Relaxed point defects in ThNF (Pnma)

Each is one defect in a periodic cell, named by the atoms that it adds and removes. Nearby atoms may have rearranged, and its site needn't be the most stable one. Unless it was free, the lattice is the bulk crystal's, which may come from another functional.

C in place of one N atom (CF16N15Th16, charge +1, atomic moments summing to 1.2 μB), relaxed in r2SCAN:
48
Lattice="0 8.005 5.7839 0 8.005 -5.7839 -8.036 0 5.7839" pbc="T T T"
F -0.816 7.009 -3.004
F -0.816 10.994 -3.004
Th -2.979 6.991 -1.702
N -1.107 3 -0.121
F -3.212 4.998 -0.108
N -1.12 7.006 -0.122
F -3.214 9.002 -0.115
N -1.12 10.999 -0.122
F -4.816 6.996 0.09
F -4.815 11.014 0.088
C -6.892 9.003 0.154
Th -1.116 0.997 1.225
Th -1.047 5.005 1.182
Th -1.033 9.002 1.178
Th -1.048 13 1.181
Th -5.039 5.012 1.695
Th -5.039 12.994 1.695
Th -4.972 9.003 1.759
N -2.887 0.998 2.752
N -2.894 5 2.78
F -0.799 6.99 2.778
N -2.902 9.003 2.773
F -0.799 11.013 2.777
N -2.894 13.006 2.78
N -5.143 3.015 3
F -7.229 5.038 2.964
N -5.115 7.01 3.013
F -7.228 9.004 2.979
N -5.115 10.995 3.013
N -5.144 14.99 3.001
Th -2.979 3.01 4.082
Th -2.969 6.984 4.092
Th -2.969 11.021 4.092
Th -6.999 3.118 4.549
Th -6.991 7.025 4.587
Th -6.991 10.98 4.587
Th -6.999 14.889 4.551
F -3.212 5.002 5.676
N -1.108 7 5.663
F -3.214 9.002 5.679
N -6.915 5.02 5.873
F -4.816 7.006 5.896
N -6.915 9.003 5.905
F -4.816 11.001 5.895
N -6.915 12.986 5.873
Th -5.086 9.003 7.497
F -7.23 4.964 8.748
F -7.232 9.004 8.815

C in place of one N atom (CF16N15Th16, charge +3), loosely relaxed in r2SCAN:
48
Lattice="0 8.005 5.7839 0 8.005 -5.7839 -8.036 0 5.7839" pbc="T T T"
Th -1.221 8.717 -4.315
N -2.998 8.936 -2.872
F -0.872 6.879 -2.835
Th -3.074 6.97 -1.605
F -3.027 4.856 -0.068
F -3.247 9.034 -0.052
N -1.125 11.016 -0.114
N -0.234 2.227 0.022
N -1.153 7.036 -0.016
F -4.834 11.063 0.04
F -4.911 7.083 0.097
Th -1.052 9.044 1.204
Th -1.068 12.968 1.189
Th -0.992 5.149 1.297
Th -4.989 5.074 1.624
Th -5.039 9.028 1.733
Th -5.065 13.051 1.69
F -0.904 2.976 2.698
N -2.842 5.088 2.771
F -0.788 7.057 2.823
N -2.962 9.049 2.78
N -2.966 12.997 2.797
N -5.03 3.092 2.891
F -7.162 5.114 2.873
F -0.833 11.081 2.927
N -5.129 7.059 2.988
F -7.272 9.006 3
N -5.138 11.004 2.978
N -5.216 14.994 3.036
Th -3.105 11.009 3.99
Th -2.949 3.036 4.088
Th -3.012 7.027 4.106
Th -6.779 3.274 4.351
Th -7.001 7.084 4.616
Th -7.01 11.02 4.604
Th -7.052 14.973 4.579
F -3.243 5.012 5.671
N -1.152 6.939 5.724
C -7.281 1.346 5.834
F -3.122 9.119 5.758
F -4.834 11.034 5.828
N -6.908 13.039 5.847
N -6.962 5.084 5.87
F -4.805 7.069 5.902
N -6.927 9.043 5.909
Th -5.098 9.008 7.501
F -7.269 5.014 8.793
F -7.207 9.107 8.78

C in place of one N atom (CF16N15Th16, charge +2, atomic moments summing to 0.6 μB), loosely relaxed in r2SCAN:
48
Lattice="0 8.005 5.7839 0 8.005 -5.7839 -8.036 0 5.7839" pbc="T T T"
Th -1.188 8.762 -4.355
F -0.861 6.901 -2.853
N -2.989 8.954 -2.881
Th -3.061 6.983 -1.617
N -0.336 2.096 -0.184
F -3.021 4.855 -0.068
F -3.246 9.039 -0.063
N -1.122 11.021 -0.125
N -1.151 7.039 -0.023
F -4.886 7.067 0.102
F -4.794 11.079 0.052
Th -1.055 9.053 1.204
Th -1.063 12.983 1.188
Th -0.994 5.149 1.3
Th -5.011 5.073 1.646
Th -5.092 9.049 1.705
Th -5.062 13.048 1.711
F -0.892 2.993 2.685
N -2.848 5.093 2.774
F -0.791 7.059 2.82
N -2.949 9.048 2.774
N -2.955 12.997 2.808
N -5.042 3.084 2.91
F -7.179 5.098 2.912
F -0.829 11.086 2.859
N -5.144 7.055 2.997
N -5.128 11.012 2.997
N -5.203 15.003 3.039
F -7.281 9.014 3.056
Th -3.063 10.982 3.995
Th -2.951 3.04 4.084
Th -3.018 7.044 4.102
Th -6.803 3.227 4.41
Th -6.999 7.076 4.622
Th -6.997 11.032 4.615
Th -7.064 15.022 4.593
F -3.24 5.024 5.675
N -1.162 6.938 5.72
F -3.178 9.099 5.759
F -4.826 11.045 5.839
C -7.196 1.307 5.89
N -6.969 5.08 5.903
F -4.815 7.057 5.908
N -6.924 9.046 5.914
N -6.911 13.047 5.87
Th -5.092 9.014 7.507
F -7.268 5.017 8.802
F -7.209 9.095 8.757

C in place of one N atom (CF40N39Th40, charge -1), relaxed in r2SCAN:
120
Lattice="8.036 -8.005 5.7839 -8.036 -8.005 5.7839 0 -12.0075 -5.7839" pbc="T T T"
N -2.899 -15.008 -3.008
F -0.806 -13.008 -2.995
F -0.808 -9.002 -2.994
F 0.791 -15.007 -2.773
N 2.898 -13.019 -2.758
F 0.792 -11.004 -2.723
Th -2.982 -17.011 -1.709
Th 5.064 -17.009 -1.704
Th -2.976 -13.006 -1.708
Th 1.04 -17.009 -1.178
Th 1.044 -13.001 -1.183
Th 1.044 -9.007 -1.182
F -3.209 -19.012 -0.109
F 4.802 -19.012 -0.113
N -1.122 -17.009 -0.117
F -3.206 -14.992 -0.112
F 4.798 -14.996 -0.112
N -1.119 -13.003 -0.113
F -3.22 -11.006 -0.101
N -1.123 -9.004 -0.113
N -1.127 -5.008 -0.119
C -6.92 -19.013 0.124
N 1.12 -19.011 0.12
F -4.774 -16.972 0.115
F 3.216 -17.009 0.114
N 1.121 -15.007 0.12
F -4.816 -13.008 0.111
F 3.215 -13.002 0.118
N 1.124 -11.002 0.134
F 3.221 -9.006 0.121
N 1.122 -7.005 0.125
N 1.121 -3.022 0.124
Th -1.047 -19.013 1.184
Th 7.002 -19.011 1.177
Th -1.044 -15.008 1.179
Th 6.992 -15.016 1.177
Th -1.041 -11.006 1.183
Th -1.043 -7.003 1.183
Th -1.044 -2.994 1.178
Th -5.083 -19.011 1.692
Th 2.975 -19.013 1.715
Th -5.069 -15.017 1.711
Th 2.974 -15.01 1.711
Th -5.062 -11.01 1.712
Th 2.974 -11.006 1.716
Th 2.976 -7.003 1.718
N -2.896 -23.015 2.771
F -0.798 -21.014 2.778
N -2.879 -19.01 2.781
N 5.117 -19.01 2.794
F -0.794 -17.006 2.779
N -2.893 -15.007 2.772
N 5.131 -15.01 2.777
F -0.796 -13.009 2.781
F 7.232 -13.012 2.783
N -2.893 -11.012 2.776
N 5.138 -11.011 2.774
F -0.797 -9.006 2.782
N -2.893 -7.006 2.775
F -0.797 -5.005 2.782
F 0.794 -23.001 2.986
N 2.895 -21.014 3.012
F 0.796 -19.012 3.004
N -5.136 -16.997 3.027
N 2.89 -17.008 3.01
F -7.242 -15.011 3.01
F 0.795 -15.008 3.001
N -5.136 -13.011 3.015
N 2.892 -13.009 3.012
F 0.795 -11.007 3.009
N -5.125 -9.015 2.993
N 2.89 -9.006 3.015
F 0.794 -7.005 3.008
N 2.889 -5.003 3.014
Th -2.979 -21.009 4.068
Th -2.979 -17.014 4.069
Th 5.058 -17.013 4.075
Th -2.975 -13.009 4.075
Th 5.059 -13.01 4.074
Th -2.982 -9.006 4.077
Th 5.064 -9.007 4.082
Th 1.044 -25.028 4.609
Th 1.039 -21.018 4.604
Th 1.039 -17.013 4.602
Th -6.995 -13.008 4.605
Th 1.041 -13.012 4.604
Th -6.992 -8.995 4.609
Th 1.04 -9.005 4.607
N -1.157 -24.985 5.662
N -1.127 -21.009 5.665
F -3.225 -19.01 5.675
N -1.123 -17.012 5.666
F -3.221 -15.011 5.673
F 4.815 -15.011 5.677
N -1.119 -13.014 5.665
F -3.207 -11.025 5.672
F 4.8 -11.02 5.673
N -1.122 -9.009 5.666
N 6.879 -9.035 5.662
N 1.12 -22.997 5.908
N 1.121 -19.013 5.899
F 3.219 -17.014 5.89
N 1.122 -15.014 5.89
F -4.814 -13.013 5.899
F 3.215 -13.016 5.891
N 1.121 -11.009 5.898
F -4.775 -9.045 5.898
F 3.216 -9.007 5.897
Th -1.042 -19.013 6.966
Th -1.041 -15.012 6.968
Th -1.043 -11.011 6.967
Th 2.973 -15.012 7.5
Th -5.068 -11 7.497
Th 2.975 -11.009 7.495
F -0.806 -17.013 8.559
N -2.898 -15.01 8.556
F -0.805 -13.009 8.558
F 0.8 -15.011 8.735
F 0.796 -19.031 8.77
N 2.909 -13.003 8.777

C in place of one N atom (CF40N39Th40, atomic moments summing to 0.7 μB), relaxed in r2SCAN:
120
Lattice="8.036 -8.005 5.7839 -8.036 -8.005 5.7839 0 -12.0075 -5.7839" pbc="T T T"
N -2.893 -15.008 -3.009
F -0.81 -13.008 -2.998
F -0.811 -9.007 -2.997
F 0.797 -15.005 -2.78
N 2.904 -13.013 -2.762
F 0.787 -11.008 -2.718
Th -2.979 -17.009 -1.709
Th 5.065 -17.012 -1.71
Th -2.977 -13.012 -1.704
Th 1.045 -17.007 -1.181
Th 1.046 -13.007 -1.175
Th 1.044 -9.011 -1.173
F -3.216 -19.011 -0.108
F 4.817 -19.01 -0.103
N -1.121 -17.01 -0.119
F -3.21 -15 -0.109
F 4.818 -15.013 -0.108
N -1.119 -13.006 -0.115
F -3.218 -11.007 -0.109
N -1.123 -9.006 -0.114
N -1.121 -5.006 -0.116
N 1.121 -19.01 0.121
F -4.795 -16.98 0.104
F 3.22 -17.011 0.114
N 1.123 -15.01 0.123
F -4.815 -13.009 0.11
F 3.222 -13.009 0.118
N 1.124 -11.008 0.137
F 3.222 -9.005 0.119
N 1.121 -7.01 0.126
N 1.123 -3.024 0.114
C -6.867 -19.012 0.186
Th -1.044 -19.01 1.177
Th 6.976 -19.011 1.222
Th -1.04 -15.008 1.184
Th 6.993 -15.013 1.183
Th -1.041 -11.007 1.189
Th -1.045 -7.006 1.187
Th -1.04 -3.001 1.183
Th -5.051 -19.013 1.721
Th 2.974 -19.009 1.714
Th -5.058 -15.015 1.714
Th 2.977 -15.009 1.715
Th -5.053 -11.016 1.706
Th 2.979 -11.006 1.719
Th 2.979 -7.004 1.717
N -2.894 -23.015 2.775
F -0.805 -21.004 2.779
N -2.907 -19.011 2.77
N 5.14 -19.01 2.783
F -0.802 -17.013 2.782
N -2.894 -15.011 2.775
N 5.139 -15.011 2.777
F -0.796 -13.009 2.783
F 7.236 -13.017 2.78
N -2.895 -11.01 2.778
N 5.143 -11.008 2.778
F -0.8 -9.005 2.784
N -2.902 -7.004 2.778
F -0.798 -5.002 2.782
F 0.798 -22.988 2.99
N 2.899 -21.008 3.011
F 0.795 -19.006 3.002
N -5.132 -17.008 3.023
N 2.896 -17.01 3.014
F -7.238 -15.02 3.003
F 0.798 -15.01 3.007
N -5.138 -13.014 3.011
N 2.898 -13.009 3.014
F 0.799 -11.006 3.01
N -5.141 -9.021 3.003
N 2.899 -9.003 3.015
F 0.797 -7.003 3.007
N 2.897 -5.002 3.013
Th -2.978 -21.019 4.077
Th -2.977 -17.005 4.08
Th 5.056 -17.003 4.084
Th -2.975 -13.012 4.075
Th 5.061 -13.009 4.075
Th -2.98 -9.007 4.075
Th 5.067 -9.002 4.074
Th 1.052 -24.959 4.581
Th 1.041 -20.999 4.6
Th 1.042 -17.008 4.605
Th -6.992 -13.027 4.603
Th 1.045 -13.008 4.605
Th -6.983 -9.063 4.581
Th 1.045 -9.005 4.602
N -1.114 -25.018 5.66
N -1.123 -21.013 5.665
F -3.222 -19.012 5.672
N -1.121 -17.01 5.667
F -3.217 -15.009 5.678
F 4.812 -15.008 5.68
N -1.118 -13.009 5.666
F -3.211 -11.018 5.674
F 4.821 -11.004 5.674
N -1.121 -9.003 5.663
N 6.923 -9.003 5.66
N 1.122 -22.994 5.898
N 1.121 -19.009 5.903
F 3.219 -17.01 5.899
N 1.124 -15.009 5.907
F -4.815 -13.013 5.898
F 3.221 -13.007 5.898
N 1.123 -11.004 5.902
F -4.795 -9.037 5.89
F 3.222 -9 5.895
Th -1.047 -19.014 6.965
Th -1.039 -15.008 6.972
Th -1.044 -11.004 6.963
Th 2.969 -15.009 7.506
Th -5.058 -11.007 7.499
Th 2.984 -10.998 7.488
F -0.793 -17.021 8.56
N -2.892 -15.009 8.56
F -0.793 -12.998 8.56
F 0.799 -19.038 8.775
F 0.791 -15.009 8.791
N 2.895 -12.992 8.787
